Relaxed crystal structures

PtCu6Ga (Fm-3m), relaxed in r2SCAN:
{"group": "Fm-3m", "cell": {"a": 7.349}, "sites": [["Pt", "4a", 0, 0, 0], ["Ga", "4b", 0.5, 0.5, 0.5], ["Cu", "24d", 0, 0.25, 0.25]]}

NbAu7 (Fm-3m), relaxed in r2SCAN:
{"group": "Fm-3m", "cell": {"a": 8.287}, "sites": [["Nb", "4a", 0, 0, 0], ["Au", "4b", 0.5, 0.5, 0.5], ["Au", "24d", 0, 0.25, 0.25]]}

LiNiAu6 (Fm-3m), relaxed in r2SCAN:
{"group": "Fm-3m", "cell": {"a": 8.004}, "sites": [["Ni", "4a", 0, 0, 0], ["Li", "4b", 0.5, 0.5, 0.5], ["Au", "24d", 0, 0.25, 0.25]]}

NiAu7 (Fm-3m), relaxed in revTPSS:
{"group": "Fm-3m", "cell": {"a": 8.037}, "sites": [["Ni", "4a", 0, 0, 0], ["Au", "4b", 0.5, 0.5, 0.5], ["Au", "24d", 0, 0.25, 0.25]]}

NiAu6Zn (Fm-3m), relaxed in r2SCAN:
{"group": "Fm-3m", "cell": {"a": 8.039}, "sites": [["Ni", "4a", 0, 0, 0], ["Zn", "4b", 0.5, 0.5, 0.5], ["Au", "24d", 0, 0.25, 0.25]]}

LiNiAu6 (P4/mmm), relaxed in r2SCAN:
{"group": "P4/mmm", "cell": {"a": 4.023, "c": 15.908}, "sites": [["Ni", "2f", 0, 0.5, 0], ["Au", "2g", 0, 0, 0.1079], ["Au", "2h", 0.5, 0.5, 0.11], ["Au", "4i", 0, 0.5, 0.2464], ["Li", "2g", 0, 0, 0.3709], ["Au", "2h", 0.5, 0.5, 0.3731], ["Au", "2e", 0, 0.5, 0.5]]}

LiNiAu6 (Pmmm), relaxed in r2SCAN:
{"group": "Pmmm", "cell": {"a": 5.68, "b": 5.758, "c": 7.891}, "sites": [["Ni", "1a", 0, 0, 0], ["Ni", "1b", 0.5, 0, 0], ["Au", "1e", 0, 0.5, 0], ["Au", "1f", 0.5, 0.5, 0], ["Li", "1c", 0, 0, 0.5], ["Li", "1h", 0.5, 0.5, 0.5], ["Au", "1d", 0.5, 0, 0.5], ["Au", "1g", 0, 0.5, 0.5], ["Au", "8A", 0.249, 0.2408, 0.2457]]}
